Relaxed crystal structures

CaFeC (P4/nmm), relaxed in r2SCAN+rVV10:
{"group": "P4/nmm", "origin": 2, "cell": {"a": 3.453, "c": 8.036}, "sites": [["Ca", "2c", 0.25, 0.25, 0.294], ["Fe", "2a", 0.75, 0.25, 0], ["C", "2c", 0.25, 0.25, 0.8936]]}

SrFeC (P4/nmm), relaxed in r2SCAN+rVV10:
{"group": "P4/nmm", "origin": 2, "cell": {"a": 3.527, "c": 8.729}, "sites": [["Sr", "2c", 0.25, 0.25, 0.29], ["Fe", "2a", 0.75, 0.25, 0], ["C", "2c", 0.25, 0.25, 0.9048]]}

BaMnC (P4/nmm), relaxed in r2SCAN+rVV10:
{"group": "P4/nmm", "origin": 2, "cell": {"a": 3.541, "c": 9.762}, "sites": [["Ba", "2c", 0.25, 0.25, 0.2896], ["Mn", "2a", 0.75, 0.25, 0], ["C", "2c", 0.25, 0.25, 0.9025]]}
